Relaxed surfaces of InScAuAgO4 (R3m)

Miller indices refer to the conventional cell with roughly a = 3.2 Å, c = 37.0 Å. A slab's termination, or an adsorbate's site, needn't be the most stable one. Unless it was free, the lattice is the bulk crystal's, which may come from another functional.

A (10-14) slab (4 Ag, 4 Au, 4 In, 16 O and 4 Sc atoms), relaxed in r2SCAN+rVV10 with the first 16 atoms held:
32
Lattice="3.2426 0 0 0 12.9404 0 0 0 24.1798" pbc="T T F"
O 1.621 3.594 10.138
O 1.621 10.009 10.155
Au 1.621 1.646 10.727
Sc 0 4.808 10.749
In 0 11.321 10.736
Ag 1.621 8.019 10.756
O 1.621 12.623 11.32
O 1.621 6.043 11.354
O 0 4.406 12.826
O 0 10.821 12.843
Au 0 2.458 13.415
Sc 1.621 5.62 13.437
Ag 0 8.831 13.444
In 1.621 12.133 13.424
O 0 0.495 14.008
O 0 6.855 14.042
O 0 9.2 7.427
O 0 2.782 7.558
In 1.621 10.347 8.034
Au 0 0.824 8.085
Sc 1.621 3.831 8.146
Ag 0 7.252 8.191
O 0 11.755 8.544
O 0 5.216 8.646
O 1.621 5.204 15.527
O 1.621 11.728 15.625
Sc 0 6.579 16.037
Ag 1.621 9.654 16.004
In 0 0.205 16.123
Au 1.621 3.242 16.083
O 1.621 7.662 16.555
O 1.621 1.319 16.801

A (11-20) slab (7 Ag, 7 Au, 7 In, 28 O and 7 Sc atoms), relaxed in r2SCAN+rVV10:
56
Lattice="5.6164 0 0 1.8721 12.3869 0 0 0 24.6279" pbc="T T F"
O 1.732 1.065 7.348
O 5.801 11.339 7.381
In 0.007 0.031 7.495
Au 1.804 3.107 7.537
O 2.013 5.116 7.571
O 5.419 7.212 7.612
Sc 3.74 6.133 7.688
Ag 5.699 9.26 7.666
In 2.819 0.013 8.931
Sc 6.539 6.156 8.996
O 2.852 11.299 9.049
O 4.664 1.1 9.074
Au 4.659 3.124 9.134
O 4.671 5.143 9.133
O 2.793 7.17 9.105
Ag 2.834 9.234 9.182
O 1.892 1.065 10.65
Au 1.873 3.125 10.704
O 1.863 5.166 10.701
Sc 3.727 6.162 10.75
O 5.596 7.159 10.713
Ag 5.616 9.232 10.71
O 5.622 11.322 10.652
In 1.888 12.385 10.688
In 2.823 0.009 12.314
O 4.702 1.072 12.314
Au 4.68 3.117 12.314
O 4.658 5.151 12.314
Sc 6.533 6.141 12.314
O 2.789 7.173 12.314
Ag 2.81 9.236 12.314
O 2.821 11.308 12.314
Au 1.873 3.125 13.924
O 1.863 5.166 13.926
Sc 3.727 6.162 13.878
O 5.596 7.159 13.915
Ag 5.616 9.232 13.918
In 1.888 12.385 13.94
O 1.892 1.065 13.978
O 5.622 11.322 13.975
Ag 2.834 9.234 15.446
Au 4.659 3.124 15.494
O 4.671 5.143 15.495
O 2.793 7.17 15.523
O 4.664 1.1 15.554
Sc 6.539 6.156 15.632
O 2.852 11.299 15.579
In 2.819 0.013 15.697
Sc 3.74 6.133 16.94
O 5.419 7.212 17.016
Ag 5.699 9.26 16.962
In 0.007 0.031 17.133
Au 1.804 3.107 17.091
O 2.013 5.116 17.057
O 5.801 11.339 17.247
O 1.732 1.065 17.28

A (10-17) slab (10 Ag, 10 Au, 10 In, 40 O and 10 Sc atoms), relaxed in r2SCAN+rVV10 with the first 30 atoms held:
80
Lattice="6.4853 0 0 -1.6213 14.0132 0 0 0 27.3115" pbc="T T F"
O 0 12.619 11.443
O 3.243 12.619 11.443
In 0 0.005 11.761
In 3.243 0.005 11.761
O 1.621 1.395 12.085
O 4.864 1.395 12.085
Ag 0 10.781 12.415
Ag 3.243 10.781 12.415
O 0 6.32 12.657
O 3.243 6.32 12.657
Sc 1.621 7.629 13.023
Sc 4.864 7.629 13.023
O 0 8.957 13.38
O 3.243 8.957 13.38
Au 0 4.521 13.608
Au 3.243 4.521 13.608
O 1.621 13.932 13.925
O 4.864 13.932 13.925
In 1.621 1.318 14.244
In 4.864 1.318 14.244
O 0 2.708 14.567
O 3.243 2.708 14.567
Ag 1.621 12.094 14.897
Ag 4.864 12.094 14.897
O 1.621 7.633 15.139
O 4.864 7.633 15.139
Sc 0 8.942 15.506
Sc 3.243 8.942 15.506
O 1.621 10.27 15.862
O 4.864 10.27 15.862
O 0 3.732 7.909
O 3.243 3.681 7.859
Ag 0.001 8.418 8.182
Sc 1.655 4.862 8.3
Sc 4.83 4.862 8.3
O 0 6.308 8.442
O 3.243 6.242 8.478
Au 0 1.905 8.739
Au 3.243 1.873 8.719
O 1.619 11.325 8.839
O 4.866 11.324 8.839
In -0.001 12.572 9.29
In 3.244 12.574 9.282
O 1.622 13.999 9.537
O 4.863 14.008 9.532
Ag 1.662 9.621 10.015
Ag 4.824 9.62 10.015
O 1.617 5.076 10.324
O 4.868 5.076 10.324
Sc 0 6.39 10.549
Sc 3.243 6.454 10.469
O 1.615 7.761 10.912
O 4.871 7.761 10.912
Au 1.621 3.251 11.217
Au 4.865 3.251 11.217
Au 1.619 5.816 16.027
Au 4.867 5.816 16.027
O 1.627 1.204 16.424
O 4.859 1.204 16.424
In 3.243 2.663 16.746
In 0 2.601 16.819
O 1.62 4.023 16.984
O 4.866 4.023 16.984
Ag -0.036 13.323 17.279
Ag 3.278 13.322 17.278
O -0.001 8.961 17.627
O 3.244 8.951 17.633
Sc 1.621 10.343 17.881
Sc 4.864 10.348 17.884
O 3.241 11.526 18.248
O 0.001 11.527 18.251
Au 3.243 7.121 18.544
Au 0 7.16 18.581
O 0 2.745 18.961
O 3.243 2.699 18.959
Ag 3.244 0.557 19.081
In 1.594 4.169 19.151
In 4.892 4.169 19.151
O 0 5.444 19.649
O 3.243 5.372 19.588

A (1 0 -1 10) slab (10 Ag, 10 Au, 10 In, 40 O and 10 Sc atoms), relaxed in r2SCAN+rVV10 with the first 24 atoms held:
80
Lattice="6.4853 0 0 0 15.526 0 0 0 26.1635" pbc="T T F"
O 0 14.467 10.996
O 3.243 14.467 10.996
Au 0 10.125 11.931
Au 3.243 10.125 11.931
Ag 1.621 2.281 11.992
Ag 4.864 2.281 11.992
O 1.621 13.442 12.944
O 4.864 13.442 12.944
O 0 5.633 12.979
O 3.243 5.633 12.979
In 1.621 7.065 13.07
In 4.864 7.065 13.07
Sc 0 14.792 13.097
Sc 3.243 14.792 13.097
O 1.621 0.634 13.237
O 4.864 0.634 13.237
O 0 8.489 13.167
O 3.243 8.489 13.167
Ag 0 3.974 14.233
Ag 3.243 3.974 14.233
Au 1.621 11.819 14.171
Au 4.864 11.819 14.171
O 0 15.135 15.185
O 3.243 15.135 15.185
Ag 1.634 14.858 8.166
Au 0.046 6.927 8.349
O 3.224 2.073 8.365
O 6.48 2.147 8.428
O 6.476 4.837 8.465
O 4.855 10.103 8.531
In 4.826 3.449 8.614
In 1.64 3.451 8.631
O 3.236 4.852 8.617
O 1.629 10.152 8.573
O 1.617 12.783 8.745
Sc 3.273 11.366 8.783
Sc 6.454 11.358 8.787
O 4.868 12.716 8.8
Au 1.679 8.527 9.739
Au 4.81 8.496 9.722
Ag 3.314 0.656 9.843
Ag 6.423 0.671 9.856
O 4.886 3.932 10.746
In 3.24 5.359 10.71
O 1.593 3.94 10.755
In 6.482 5.36 10.781
O 0.011 11.772 10.769
O 3.232 11.776 10.77
Sc 1.62 13.137 10.844
Sc 4.865 13.163 10.776
O 1.649 6.818 10.913
O 4.838 6.808 10.913
O 1.618 7.345 15.231
O 4.867 7.346 15.228
Sc 4.864 0.956 15.346
In 0 8.793 15.329
Sc 1.622 0.926 15.436
O 3.262 2.309 15.42
O 6.467 2.306 15.417
In 3.244 8.755 15.4
O 1.619 10.189 15.38
O 4.867 10.189 15.375
Ag 4.805 5.601 16.343
Ag 1.676 5.623 16.38
Au 0.069 13.431 16.365
Au 3.165 13.459 16.39
O 1.623 1.44 17.385
Sc 0.039 2.782 17.399
Sc 3.204 2.786 17.405
O 4.865 1.458 17.531
O 3.254 9.196 17.519
O 6.477 9.151 17.535
In 1.642 10.584 17.508
In 4.84 10.626 17.485
O 4.867 4.018 17.58
O 1.619 4.061 17.662
O 0.016 11.892 17.699
O 3.221 11.96 17.745
Au 4.877 14.936 17.828
Ag 6.438 7.024 17.977
